Relaxed point defects in MgZn4S5 (I-4)

Each is one defect in a periodic cell, named by the atoms that it adds and removes. Nearby atoms may have rearranged, and its site needn't be the most stable one. Unless it was free, the lattice is the bulk crystal's, which may come from another functional.

One Zn vacancy (Mg6S30Zn23), relaxed in r2SCAN+rVV10:
59
Lattice="4.2869 4.2869 8.1424 0 0 16.2849 8.5739 -8.5739 0" pbc="T T T"
S 6.085 -5.151 1.33
Mg 4.288 -4.286 2.719
Zn 7.664 -5.914 2.855
S 1.751 -0.836 4.03
S 5.148 -2.507 4.145
S 8.492 -4.313 4.297
Zn 10.327 -5.141 5.51
Zn 6.764 -3.39 5.537
Zn 3.408 -1.671 5.452
S 5.955 -5.236 6.754
S 4.304 0.006 6.826
S 9.487 -6.862 6.864
S 7.698 -1.737 6.87
Zn 7.895 -5.601 7.817
Zn 9.474 -2.539 8.156
Zn 5.999 -0.828 8.183
Zn 2.679 0.941 8.219
S 1.748 -0.855 9.398
S 6.845 0.93 9.442
S 8.588 -4.268 9.496
S 5.154 -2.528 9.53
S 3.524 2.741 9.47
Zn 10.319 -5.176 10.825
Zn 6.823 -3.466 10.838
Zn 3.4 -1.677 10.823
Zn 5.164 1.754 10.82
S 6.023 -5.334 11.989
S 9.429 -6.877 12.124
S 4.301 0.026 12.127
S 11.093 -3.421 12.151
S 7.663 -1.792 12.22
Zn 7.734 -5.937 13.465
Mg 4.349 -4.343 13.5
Zn 5.962 -0.851 13.524
Zn 2.64 0.914 13.504
Zn 9.343 -2.725 13.556
Mg 4.216 4.208 13.628
S 8.569 -4.38 14.883
S 5.161 -2.535 14.925
S 1.821 -0.817 14.883
S 6.814 0.869 14.853
S 3.297 2.503 14.982
Mg 8.765 -8.225 16.233
Zn 6.916 -3.478 16.158
Zn 5.078 1.74 16.157
Zn 3.481 -1.655 16.274
Mg 8.509 -0.03 16.335
S 4.317 0.046 17.65
S 10.558 -4.405 17.657
S 7.653 -1.843 17.689
S 9.693 -6.335 17.929
Mg 4.186 4.156 18.942
Zn 9.297 -2.848 18.991
Zn 5.991 -0.853 19.006
Zn 2.724 0.884 19.128
S 6.838 0.892 20.307
S 3.481 2.517 20.558
Zn 5.243 1.694 21.814
S 11.136 -3.343 23.024
